Relaxed structures from a DFT study of an O vacancy holding one H in amorphous In-Ga-Zn oxide (In:Ga:Zn = 1:2:1)

They can include metastable forms and reference structures, such as a clean host or a free molecule. Learned potentials proposed many of the starting structures, and made any amorphous part.

A periodic cell (Ga36HIn18O98Zn18, charge -1), relaxed in r2SCAN:
171
Lattice="12.9293 0 0 0 12.9293 0 0 0 12.9293" pbc="T T T"
O 11.448 5.965 0.002
Zn 4.864 2.412 0.059
O 6.202 11.342 0.159
In 5.6 5.499 0.412
Zn 12.545 7.544 0.426
Ga 4.732 12.509 0.435
In 9.44 5.885 0.595
Ga 2.499 10.724 0.631
O 0.933 3.963 0.728
O 4.56 7.416 0.673
Ga 7.914 12.034 0.661
O 3.963 4.259 0.794
In 5.44 9.412 0.769
O 11.358 9.051 0.939
O 0.638 0.554 1.003
Ga 12.026 1.538 1.219
O 9.094 7.865 1.337
O 10.305 1.005 1.351
O 5.032 1.048 1.503
H 0.742 7.725 1.554
O 4.092 10.964 1.616
O 1.156 10.718 1.869
O 7.495 2.369 2.409
O 6.064 5.004 2.409
O 9.15 4.975 2.461
In 3.244 7.777 2.477
Ga 0.767 12.429 2.486
O 7.793 12.478 2.485
Ga 0.858 3.661 2.585
Ga 10.476 8.793 2.565
Zn 7.781 8.185 2.705
O 5.992 8.797 2.668
Zn 0.599 9.029 2.689
Zn 9.101 1.314 2.777
O 12.358 2.494 2.761
Ga 7.584 4.106 2.949
In 4.101 4.248 2.926
Ga 6.157 1.154 3.02
O 2.447 2.854 3.136
O 8.981 9.759 3.074
O 12.183 12.742 3.439
O 11.029 7.158 3.452
Zn 3.676 11.482 3.464
O 0.496 5.088 3.642
O 11.825 9.564 3.734
O 2.134 12.777 3.698
O 4.901 2.557 3.834
O 3.49 6.037 3.782
Ga 8.297 11.247 3.83
Ga 9.691 5.961 3.922
O 4.708 0.074 4.048
Ga 3.287 1.422 4.06
O 8.352 7.153 4.25
Ga 11.842 1.547 4.406
O 10.011 1.781 4.448
O 0.977 8.089 4.44
Ga 5.638 9.371 4.406
O 3.879 9.894 4.525
O 6.679 10.848 4.674
O 7.035 1.085 4.768
O 7.657 4.159 4.792
Ga 12.032 7.882 4.889
In 11.604 11.308 4.908
O 9.571 11.945 4.926
Zn 12.041 4.645 5.042
In 1.705 6.013 5.119
O 10.177 4.918 5.323
O 12.708 2.899 5.405
Zn 4.723 6.469 5.432
O 5.995 7.896 5.427
In 6.055 3.02 5.518
In 2.31 9.224 5.701
O 0.806 10.73 5.745
Zn 1.272 12.645 5.665
In 5.91 12.498 5.816
O 12.316 0.401 5.925
In 8.827 0.85 5.91
O 2.486 1.389 5.865
Ga 7.765 7.537 5.91
O 12.636 6.328 5.953
O 5.032 4.72 6.059
O 3.053 7.275 6.263
Ga 1.262 2.787 6.436
O 2.151 4.352 6.358
Ga 8.683 4.367 6.38
O 10.976 8.335 6.364
O 5.018 1.556 6.84
O 8.096 9.038 6.947
O 8.062 6.074 6.992
O 11.359 11.228 7.025
O 4.308 11.848 6.952
O 7.631 12.448 7.001
O 7.499 2.824 7.118
Ga 3.494 0.519 7.371
Zn 3.723 4.577 7.442
Ga 11.392 0.109 7.533
O 9.954 1.242 7.677
In 10.027 9.738 7.667
O 1.736 12.473 7.7
In 12.096 7.162 7.827
O 2.388 9.447 7.82
In 0.563 10.659 7.985
O 9.555 4.273 8.083
O 4.936 8.549 8.076
Ga 6.104 2.214 8.235
O 0.94 2.428 8.21
Ga 3.189 7.614 8.217
Zn 4.323 10.412 8.233
Ga 6.734 8.87 8.276
O 1.116 6.907 8.479
Ga 8.767 6.033 8.732
O 11.992 9.203 8.682
O 3.8 5.93 8.761
Ga 7.623 12.03 8.777
Ga 9.766 2.662 8.939
Ga 1.202 0.761 9.015
O 4.931 3.438 9.03
O 6.448 10.564 8.973
O 9.347 11.151 9.034
O 12.374 12.82 9.048
O 6.455 0.713 9.165
O 3.186 1.046 9.198
O 10.507 6.68 9.174
O 7.79 7.736 9.265
Zn 0.142 3.53 9.66
Zn 5.376 5.25 9.69
O 11.409 2.5 9.754
O 7.541 5.257 9.982
Zn 3.342 2.841 10.091
O 3.932 10.884 10.114
O 0.922 10.425 10.241
O 2.958 7.991 10.255
O 8.577 2.466 10.403
In 1.374 6.205 10.358
O 1.893 4.095 10.525
Ga 12.318 9.423 10.501
Zn 3.858 12.717 10.537
O 12.383 5.134 10.629
Ga 2.59 9.77 10.645
Ga 11.926 0.964 10.672
O 7.766 12.071 10.725
O 0.838 1.046 10.824
Ga 9.587 11.458 10.942
Ga 11.146 6.57 10.983
Zn 6.424 10.642 10.994
In 6.942 1.16 11.126
In 7.315 7.258 11.202
O 10.786 10.02 11.245
O 10.457 0.132 11.326
O 5.207 6.279 11.326
O 12.632 7.774 11.285
Ga 7.869 4.086 11.41
O 9.559 7.462 11.701
O 5.062 0.561 11.768
O 6.312 3.215 11.914
Ga 3.718 7.335 11.881
O 6.314 8.947 11.858
O 3.098 2.459 12.085
O 2.342 6.11 12.224
In 9.683 1.874 12.445
O 9.406 3.983 12.445
Zn 1.838 1.019 12.485
O 11.822 2.316 12.452
Ga 2.406 4.203 12.537
Zn 12.243 4.221 12.471
O 2.918 9.338 12.452
O 2.924 12.275 12.619
O 7.514 5.778 12.678
Ga 9.887 9.091 12.722
O 8.942 10.733 12.757
O 7.945 0.8 12.897

A periodic cell (Ga36HIn18O98Zn18, charge -1), relaxed in HSE06:
171
Lattice="12.9293 0 0 0 12.9293 0 0 0 12.9293" pbc="T T T"
Zn 4.873 2.413 0.047
O 11.423 5.968 0.001
O 6.227 11.345 0.179
In 5.584 5.555 0.434
Zn 12.522 7.555 0.415
Ga 4.749 12.507 0.432
In 9.423 5.88 0.597
Ga 2.512 10.717 0.627
O 0.948 3.984 0.739
O 4.548 7.454 0.662
Ga 7.944 12.041 0.665
O 3.979 4.278 0.784
In 5.478 9.418 0.793
O 11.342 9.058 0.945
O 0.634 0.556 1.004
Ga 12.033 1.548 1.213
O 10.313 1.033 1.345
O 9.092 7.854 1.341
O 5.048 1.045 1.496
H 0.729 7.734 1.555
O 4.108 10.943 1.604
O 1.178 10.728 1.874
O 7.484 2.373 2.425
O 6.055 5.004 2.407
O 9.129 4.992 2.466
In 3.221 7.775 2.475
Ga 0.77 12.434 2.482
O 7.852 12.461 2.483
Ga 0.862 3.662 2.592
Ga 10.471 8.785 2.569
Zn 7.795 8.168 2.73
O 6.012 8.799 2.677
Zn 0.573 9.05 2.693
Zn 9.09 1.299 2.767
O 12.376 2.484 2.763
In 4.1 4.246 2.914
Ga 6.131 1.191 3.036
Ga 7.575 4.111 2.955
O 2.456 2.858 3.13
O 8.984 9.743 3.088
O 12.192 12.731 3.445
O 11.021 7.159 3.464
Zn 3.68 11.488 3.451
O 0.495 5.077 3.658
O 11.813 9.564 3.745
O 2.135 12.783 3.694
O 4.894 2.57 3.844
O 3.476 6.022 3.766
Ga 8.304 11.233 3.833
Ga 9.687 5.959 3.93
O 4.702 0.089 4.045
Ga 3.277 1.426 4.066
O 8.358 7.149 4.279
Ga 11.839 1.541 4.403
O 10.009 1.742 4.446
O 0.967 8.088 4.442
Ga 5.635 9.374 4.407
O 3.881 9.909 4.536
O 6.676 10.854 4.667
O 7.029 1.083 4.773
O 7.646 4.154 4.795
Ga 12.027 7.878 4.896
In 11.606 11.309 4.906
O 9.57 11.915 4.947
Zn 12.039 4.64 5.065
In 1.696 6.011 5.118
O 10.165 4.899 5.316
O 12.703 2.888 5.411
Zn 4.715 6.468 5.408
O 5.996 7.896 5.417
In 6.049 3.026 5.529
In 2.307 9.214 5.681
O 0.809 10.719 5.744
Zn 1.268 12.638 5.665
In 5.909 12.502 5.807
O 12.316 0.396 5.918
In 8.825 0.822 5.902
O 2.483 1.392 5.865
Ga 7.755 7.537 5.929
O 5.026 4.721 6.045
O 12.631 6.33 5.96
O 3.046 7.272 6.248
Ga 1.259 2.789 6.437
O 2.139 4.356 6.356
Ga 8.67 4.367 6.383
O 10.976 8.331 6.37
O 5.013 1.564 6.843
O 8.063 6.073 7.001
O 8.096 9.028 6.973
O 11.372 11.229 7.019
O 4.323 11.863 6.954
O 7.614 12.451 7.004
O 7.474 2.843 7.123
Ga 3.494 0.523 7.366
Zn 3.722 4.592 7.429
Ga 11.396 0.111 7.521
In 10.034 9.75 7.649
O 9.953 1.237 7.66
O 1.732 12.465 7.694
In 12.081 7.158 7.831
O 2.377 9.427 7.79
In 0.569 10.641 7.966
O 9.542 4.262 8.081
O 4.943 8.572 8.058
Ga 6.093 2.218 8.24
O 0.949 2.429 8.208
Ga 3.207 7.627 8.204
Zn 4.311 10.42 8.229
Ga 6.737 8.88 8.302
O 1.082 6.895 8.492
O 3.81 5.949 8.743
Ga 8.759 6.019 8.74
O 11.978 9.2 8.665
Ga 7.623 12.028 8.778
Ga 9.77 2.655 8.931
Ga 1.204 0.757 9.004
O 4.922 3.443 9.033
O 6.464 10.559 9.03
O 9.35 11.146 9.02
O 12.371 12.843 9.034
O 6.475 0.728 9.171
O 3.185 1.041 9.187
O 10.501 6.657 9.179
O 7.755 7.71 9.277
O 11.413 2.501 9.742
Zn 0.143 3.534 9.658
Zn 5.366 5.257 9.698
O 7.548 5.248 10
Zn 3.336 2.832 10.092
O 3.85 10.898 10.069
O 2.953 7.996 10.241
O 0.892 10.413 10.203
O 8.604 2.458 10.409
In 1.37 6.198 10.353
O 1.897 4.099 10.531
Ga 12.298 9.414 10.479
Zn 3.882 12.712 10.524
O 12.39 5.139 10.642
Ga 2.553 9.767 10.627
Ga 11.936 0.97 10.655
O 7.811 12.093 10.716
O 0.844 1.034 10.814
Ga 9.62 11.471 10.927
Ga 11.141 6.565 10.987
In 6.958 1.157 11.129
Zn 6.556 10.626 11.053
In 7.32 7.242 11.214
O 10.783 10.021 11.242
O 10.489 0.133 11.333
O 5.202 6.297 11.335
O 12.61 7.779 11.28
Ga 7.866 4.068 11.414
O 9.551 7.466 11.702
O 5.082 0.54 11.761
O 6.324 3.173 11.885
Ga 3.702 7.352 11.873
O 6.38 8.94 11.911
O 3.099 2.464 12.093
O 2.343 6.114 12.207
In 9.699 1.879 12.438
O 2.857 9.336 12.429
Zn 1.841 1.005 12.478
O 11.828 2.333 12.454
O 9.383 3.977 12.465
Ga 2.413 4.208 12.536
Zn 12.255 4.237 12.484
O 2.94 12.276 12.642
O 7.496 5.771 12.69
Ga 9.881 9.092 12.719
O 8.942 10.732 12.742
O 7.973 0.796 12.887

A periodic cell (Ga36HIn18O98Zn18, charge +1), relaxed in r2SCAN:
171
Lattice="12.9293 0 0 0 12.9293 0 0 0 12.9293" pbc="T T T"
Zn 5.077 2.327 0.117
Zn 12.765 7.165 0.207
O 6.223 11.312 0.208
O 7.365 6.587 0.276
Ga 2.486 10.809 0.386
Ga 4.777 12.506 0.435
In 9.333 5.841 0.508
In 5.562 5.588 0.552
O 0.872 3.777 0.746
O 4.333 7.628 0.683
Ga 7.958 11.938 0.694
O 11.783 8.769 0.931
In 5.443 9.456 0.88
O 0.605 0.626 1.016
Ga 11.976 1.562 1.24
O 3.564 5.017 1.19
O 9.456 7.868 1.317
O 10.281 0.943 1.372
O 5.062 0.996 1.545
O 4.005 10.944 1.53
O 1.157 10.85 1.634
In 2.534 7.049 1.715
Zn 0.506 9.095 2.036
O 9.133 4.954 2.426
O 7.508 2.284 2.487
O 6.023 4.888 2.488
Zn 7.958 8.127 2.532
O 7.911 12.382 2.511
Ga 0.792 12.469 2.461
Ga 0.861 3.609 2.631
Ga 10.678 8.686 2.564
O 6.189 8.769 2.624
Zn 9.101 1.21 2.821
O 12.322 2.482 2.8
Ga 7.589 4.052 2.964
O 9.179 9.681 3.027
Ga 6.128 1.139 3.099
O 2.469 2.891 3.227
In 4.116 4.359 3.271
Zn 3.657 11.441 3.4
O 11.137 7.072 3.489
O 12.24 12.707 3.486
O 0.535 5.115 3.61
O 3.323 6.296 3.684
H 1.367 8.203 3.71
O 12.035 9.499 3.674
O 2.168 12.773 3.676
Ga 8.437 11.114 3.806
O 4.906 2.464 3.887
Ga 9.727 5.914 3.879
Ga 3.298 1.397 4.058
O 4.742 12.904 4.058
O 8.4 7.13 4.177
Ga 5.699 9.287 4.317
Ga 11.845 1.518 4.433
O 10.009 1.698 4.474
O 3.956 9.887 4.52
O 6.789 10.729 4.611
O 1.117 8.094 4.654
O 7.693 4.09 4.827
O 6.99 1.049 4.901
Ga 12.089 7.87 4.888
In 11.731 11.234 4.921
O 9.684 11.81 4.939
Zn 12.07 4.683 5.01
In 1.756 5.987 5.156
O 10.207 4.92 5.316
Zn 4.676 6.598 5.312
O 12.672 2.921 5.398
O 4.807 4.696 5.443
O 6.047 7.888 5.441
In 6.084 2.985 5.574
In 5.971 12.29 5.741
Zn 1.33 12.689 5.729
Ga 7.838 7.496 5.848
O 0.929 10.767 5.811
In 8.867 0.688 5.88
O 2.497 1.413 5.882
In 2.485 9.323 5.878
O 12.369 0.435 5.976
O 12.702 6.342 5.975
O 3.078 7.327 6.311
O 11.107 8.4 6.347
Ga 1.217 2.777 6.42
O 2.108 4.336 6.362
Ga 8.723 4.376 6.381
O 8.169 8.967 6.924
O 7.71 12.229 6.901
O 8.089 6.069 7.002
O 4.393 12.119 7.046
Zn 3.851 4.32 7.138
O 11.448 11.259 7.065
O 4.682 2.277 7.22
O 7.423 2.896 7.231
Ga 3.503 0.742 7.494
Ga 11.413 0.152 7.565
In 10.078 9.736 7.625
O 9.883 1.176 7.68
O 1.775 12.633 7.81
In 12.252 7.208 7.855
O 2.442 9.635 8.01
In 0.558 10.796 8.025
O 9.536 4.236 8.094
O 4.905 8.532 8.058
O 0.836 2.522 8.224
Ga 3.317 7.393 8.21
Ga 6.738 8.753 8.181
Zn 4.405 10.492 8.157
O 4.087 5.704 8.407
Ga 6.148 2.307 8.452
O 1.289 6.876 8.55
O 12.027 9.207 8.673
Ga 7.672 11.877 8.684
Ga 8.793 6.028 8.765
O 6.427 10.485 8.77
Ga 9.561 2.595 8.906
O 6.51 0.581 8.992
Ga 1.172 0.899 9.13
O 10.6 6.595 9.106
O 9.401 11.093 9.051
O 12.363 12.92 9.115
Zn 12.659 3.613 9.316
O 7.779 7.725 9.283
O 3.144 1.191 9.382
O 11.165 2.504 9.796
O 5.411 3.26 9.844
Zn 4.796 5.117 10.039
O 4.053 10.926 10.103
O 3.098 7.893 10.198
O 0.926 10.474 10.212
O 7.88 5.37 10.279
Ga 2.606 9.743 10.297
O 8.302 2.403 10.364
Zn 3.575 2.789 10.502
In 1.452 6.287 10.529
Ga 12.358 9.414 10.48
O 12.588 5.022 10.551
Zn 3.732 12.739 10.637
O 7.667 11.766 10.686
Ga 11.822 1.027 10.751
Zn 6.062 10.575 10.758
O 0.756 1.243 10.916
O 2.761 4.624 10.915
Ga 11.129 6.512 10.904
In 7.002 0.791 10.991
Ga 9.58 11.369 10.978
O 12.624 7.7 11.117
In 7.331 7.262 11.237
O 10.3 0.147 11.291
Ga 7.626 3.914 11.338
O 5.247 6.338 11.402
O 10.919 10.057 11.352
O 9.611 7.498 11.646
Ga 4.205 7.873 11.729
O 5.842 8.92 11.719
O 5.107 0.643 11.761
O 2.848 9.443 12.183
Zn 12.312 4.122 12.389
O 11.666 2.298 12.457
O 3.182 2.58 12.46
O 6.159 3.767 12.462
O 9.041 3.913 12.547
O 2.964 12.423 12.539
Zn 1.813 1.206 12.581
In 9.554 1.869 12.555
O 11.348 5.791 12.729
O 1.573 6.323 12.716
Ga 10.078 9.014 12.744
Ga 2.422 4.362 12.79
O 9.006 10.633 12.798
O 7.862 0.702 12.864

A periodic cell (Ga36HIn18O98Zn18, charge +1), relaxed in HSE06:
171
Lattice="12.9293 0 0 0 12.9293 0 0 0 12.9293" pbc="T T T"
Zn 5.067 2.322 0.09
O 7.39 6.531 0.249
Zn 12.759 7.168 0.2
O 6.228 11.299 0.202
Ga 4.808 12.517 0.441
In 5.589 5.547 0.527
In 9.348 5.824 0.526
Ga 2.49 10.873 0.457
O 4.353 7.612 0.65
Ga 7.97 11.918 0.684
O 0.881 3.792 0.757
O 11.77 8.772 0.94
In 5.407 9.461 0.868
O 0.611 0.636 1.034
Ga 11.989 1.581 1.245
O 3.592 5.013 1.159
O 9.448 7.86 1.308
O 10.301 0.965 1.384
O 5.085 1.006 1.544
O 4.032 10.984 1.551
In 2.547 7.061 1.675
O 1.171 10.885 1.701
Zn 0.471 9.143 2.053
O 9.123 4.954 2.437
O 7.506 2.276 2.509
O 6.026 4.868 2.47
Zn 7.952 8.118 2.537
O 7.96 12.348 2.494
Ga 0.786 12.509 2.496
Ga 0.861 3.618 2.641
Ga 10.66 8.672 2.566
O 6.191 8.799 2.597
Zn 9.094 1.182 2.821
O 12.342 2.473 2.817
Ga 7.587 4.042 2.974
O 9.17 9.658 3.041
Ga 6.102 1.177 3.122
O 2.474 2.918 3.24
In 4.123 4.372 3.256
Zn 3.664 11.484 3.415
O 11.119 7.07 3.498
O 12.234 12.712 3.514
O 0.509 5.108 3.625
O 3.307 6.279 3.656
H 1.343 8.112 3.655
O 12.006 9.498 3.683
O 2.167 12.81 3.695
Ga 8.438 11.1 3.807
O 4.895 2.489 3.904
Ga 9.714 5.912 3.888
O 4.734 0.015 4.084
Ga 3.284 1.427 4.091
O 8.391 7.125 4.187
Ga 5.703 9.302 4.293
Ga 11.834 1.521 4.452
O 10.001 1.668 4.481
O 3.958 9.893 4.48
O 1.095 8.072 4.6
O 6.777 10.748 4.605
O 7.675 4.088 4.832
O 6.983 1.053 4.917
Ga 12.075 7.865 4.889
In 11.723 11.232 4.924
Zn 12.06 4.681 5.041
O 9.677 11.784 4.955
In 1.744 5.976 5.134
O 10.19 4.908 5.311
Zn 4.665 6.611 5.293
O 12.658 2.917 5.425
O 4.806 4.708 5.448
O 6.046 7.897 5.405
In 6.069 2.995 5.592
In 5.967 12.301 5.749
Zn 1.311 12.687 5.743
In 2.469 9.302 5.778
O 0.918 10.756 5.775
In 8.863 0.666 5.88
O 2.481 1.416 5.905
Ga 7.824 7.499 5.852
O 12.36 0.439 5.99
O 12.702 6.354 5.985
O 3.057 7.317 6.262
Ga 1.206 2.778 6.439
O 2.085 4.339 6.353
Ga 8.706 4.377 6.381
O 11.11 8.399 6.356
O 8.168 8.957 6.938
O 7.694 12.234 6.909
O 8.092 6.072 7.001
Zn 3.825 4.397 7.126
O 11.465 11.248 7.062
O 4.399 12.112 7.054
O 4.685 2.248 7.207
O 7.396 2.923 7.242
Ga 3.505 0.732 7.493
Ga 11.412 0.135 7.57
In 10.084 9.744 7.611
O 9.879 1.163 7.675
O 1.757 12.594 7.812
In 12.252 7.216 7.855
O 2.456 9.556 7.878
O 4.91 8.533 8.044
In 0.608 10.727 7.983
O 9.53 4.225 8.081
O 0.845 2.517 8.24
Ga 3.26 7.477 8.173
Ga 6.736 8.752 8.196
Zn 4.372 10.468 8.168
O 4.014 5.772 8.409
Ga 6.13 2.302 8.452
O 1.278 6.925 8.576
O 12.035 9.21 8.661
Ga 7.667 11.867 8.687
Ga 8.808 6.017 8.757
O 6.425 10.478 8.792
Ga 9.556 2.587 8.896
O 6.523 0.59 9.007
O 9.398 11.078 9.043
O 12.345 0.014 9.123
Ga 1.159 0.876 9.122
O 10.616 6.584 9.099
Zn 12.648 3.606 9.326
O 7.76 7.696 9.281
O 3.13 1.165 9.371
O 11.151 2.509 9.8
O 5.351 3.277 9.797
Zn 4.77 5.132 9.996
O 4.038 10.915 10.12
O 0.953 10.439 10.169
O 7.958 5.363 10.301
O 3.099 7.939 10.256
O 8.297 2.407 10.355
Zn 3.542 2.795 10.474
In 1.455 6.296 10.531
Ga 12.364 9.416 10.463
Ga 2.617 9.765 10.47
O 12.601 5.03 10.552
Zn 3.755 12.743 10.642
Ga 11.821 1.033 10.743
O 7.687 11.768 10.681
Zn 6.087 10.564 10.77
O 0.754 1.226 10.912
O 2.751 4.638 10.913
Ga 11.133 6.522 10.9
In 7.032 0.787 10.993
Ga 9.599 11.372 10.97
O 12.621 7.709 11.115
In 7.377 7.242 11.236
O 10.311 0.149 11.297
Ga 7.673 3.913 11.353
O 5.3 6.305 11.377
O 10.946 10.072 11.35
O 9.626 7.525 11.632
Ga 4.275 7.82 11.703
O 5.865 8.904 11.725
O 5.139 0.634 11.76
O 2.83 9.481 12.3
O 3.176 2.584 12.437
O 6.186 3.742 12.439
Zn 12.318 4.133 12.391
O 11.677 2.304 12.462
Zn 1.807 1.204 12.576
In 9.575 1.853 12.571
O 9.066 3.887 12.575
O 2.986 12.447 12.557
O 11.336 5.797 12.719
O 1.569 6.322 12.71
Ga 10.091 9.019 12.738
Ga 2.425 4.365 12.784
O 9.023 10.627 12.782
O 7.891 0.682 12.855

A periodic cell (Ga36HIn18O98Zn18, charge +1), relaxed in r2SCAN:
171
Lattice="12.9293 0 0 0 12.9293 0 0 0 12.9293" pbc="T T T"
Zn 5.085 2.264 0.026
O 11.497 5.944 0.064
O 7.403 6.42 0.211
O 6.228 11.249 0.174
Ga 4.794 12.453 0.437
In 5.594 5.447 0.501
Zn 12.785 7.431 0.471
Ga 2.445 10.813 0.539
In 9.415 5.918 0.593
O 0.937 3.96 0.695
O 4.346 7.494 0.709
Ga 7.935 11.933 0.71
In 5.345 9.367 0.813
O 0.671 0.587 1.019
O 3.608 4.809 1.113
O 11.687 8.97 1.065
Ga 11.994 1.47 1.241
O 10.281 0.93 1.391
O 9.372 7.92 1.394
O 5.089 0.976 1.51
In 2.476 6.84 1.546
O 4.034 10.953 1.559
O 1.2 10.752 1.883
O 7.534 2.335 2.464
Ga 0.894 3.528 2.507
O 6.038 4.925 2.491
O 9.165 4.975 2.487
O 7.796 12.446 2.518
Ga 0.807 12.459 2.511
Zn 7.905 8.196 2.629
Ga 10.587 8.769 2.627
O 6.16 8.86 2.602
Zn 0.544 9.08 2.622
Zn 9.118 1.268 2.849
O 12.344 2.479 2.751
Ga 6.191 1.102 3.046
Ga 7.599 4.086 2.99
H 12.751 5.718 3.028
O 9.093 9.772 3.09
In 4.12 4.322 3.197
O 2.429 2.909 3.274
Zn 3.693 11.472 3.428
O 0.44 5.106 3.462
O 11.176 7.073 3.488
O 12.221 12.764 3.462
O 3.26 6.225 3.573
O 2.173 12.799 3.712
O 4.908 2.471 3.817
O 11.851 9.571 3.82
Ga 9.745 5.942 3.941
Ga 8.341 11.213 3.856
O 4.751 0.011 4.075
Ga 3.323 1.4 4.083
O 8.461 7.197 4.24
Ga 5.674 9.359 4.304
Ga 11.854 1.557 4.424
O 1 8.112 4.374
O 3.892 9.825 4.394
O 10.033 1.811 4.493
O 6.727 10.801 4.696
O 7.039 1.078 4.838
O 7.624 4.167 4.845
Ga 12.072 7.921 4.931
In 11.637 11.345 4.943
O 9.62 11.975 4.911
In 1.682 6.107 5.037
Zn 4.671 6.62 5.11
O 6.038 7.891 5.344
O 12.756 2.939 5.367
O 10.111 4.965 5.434
In 6.031 2.984 5.531
Zn 11.934 4.589 5.48
O 4.768 4.71 5.473
In 2.366 9.24 5.65
O 0.861 10.753 5.744
Zn 1.304 12.671 5.709
In 5.956 12.431 5.828
In 8.858 0.828 5.931
O 2.511 1.404 5.895
Ga 7.791 7.513 5.884
O 12.339 0.443 5.965
O 12.675 6.317 5.953
O 2.049 4.418 6.235
O 3.084 7.26 6.221
Ga 1.297 2.791 6.441
O 11.053 8.32 6.417
Ga 8.598 4.389 6.461
O 4.978 1.69 6.964
O 8.166 8.971 6.97
O 4.324 11.903 6.971
O 7.716 12.341 6.96
Zn 3.682 4.866 7.074
O 7.987 6.095 7.076
O 11.419 11.244 7.067
O 7.447 2.886 7.161
Ga 3.511 0.563 7.433
Ga 11.415 0.13 7.582
O 9.956 1.257 7.717
In 10.094 9.715 7.691
O 2.457 9.452 7.776
O 1.747 12.52 7.755
In 12.172 7.17 7.881
O 4.977 8.524 8.013
In 0.625 10.659 7.968
O 0.944 2.48 8.219
O 9.504 4.29 8.159
Ga 3.276 7.607 8.182
Zn 4.382 10.406 8.182
Ga 6.169 2.174 8.333
Ga 6.777 8.791 8.251
O 1.211 6.868 8.472
O 3.982 5.87 8.593
O 12.058 9.196 8.713
Ga 7.702 11.88 8.73
Ga 8.787 6.074 8.81
O 6.448 10.503 8.856
Ga 9.754 2.671 8.98
O 6.594 0.574 9.084
Ga 1.197 0.819 9.07
O 9.433 11.109 9.074
O 12.375 12.904 9.117
O 10.561 6.684 9.201
O 3.181 1.088 9.279
O 7.812 7.759 9.37
O 5.246 3.285 9.472
Zn 0.192 3.527 9.719
Zn 5.407 5.198 9.707
O 11.371 2.566 9.829
O 7.603 5.321 10.144
O 4.049 10.898 10.133
Zn 3.466 2.876 10.19
O 3.067 8.004 10.177
O 0.995 10.458 10.173
O 8.459 2.419 10.436
In 1.402 6.243 10.39
Ga 12.418 9.428 10.523
O 1.997 4.124 10.595
Ga 2.647 9.78 10.585
Zn 3.799 12.737 10.607
Ga 11.875 1.01 10.728
O 12.443 5.136 10.664
O 7.728 11.77 10.743
O 0.811 1.204 10.878
Zn 6.116 10.538 10.853
In 7.079 0.811 11.046
Ga 11.201 6.582 11.025
Ga 9.62 11.383 11.012
O 10.365 0.159 11.317
In 7.26 7.293 11.292
O 12.729 7.762 11.294
Ga 7.78 3.956 11.368
O 5.242 6.18 11.358
O 10.939 10.047 11.356
O 5.781 8.832 11.715
O 5.153 0.565 11.754
Ga 3.957 7.459 11.76
O 9.662 7.48 11.752
O 2.417 6.227 12.206
O 3.252 2.562 12.267
O 6.264 3.639 12.37
O 2.741 9.395 12.397
Zn 1.877 1.152 12.516
O 11.734 2.315 12.51
O 9.238 4.019 12.497
Zn 12.231 4.199 12.48
In 9.614 1.889 12.557
Ga 2.468 4.27 12.57
O 2.961 12.37 12.564
Ga 10.105 9.066 12.817
O 9.055 10.676 12.846
O 7.913 0.722 12.907
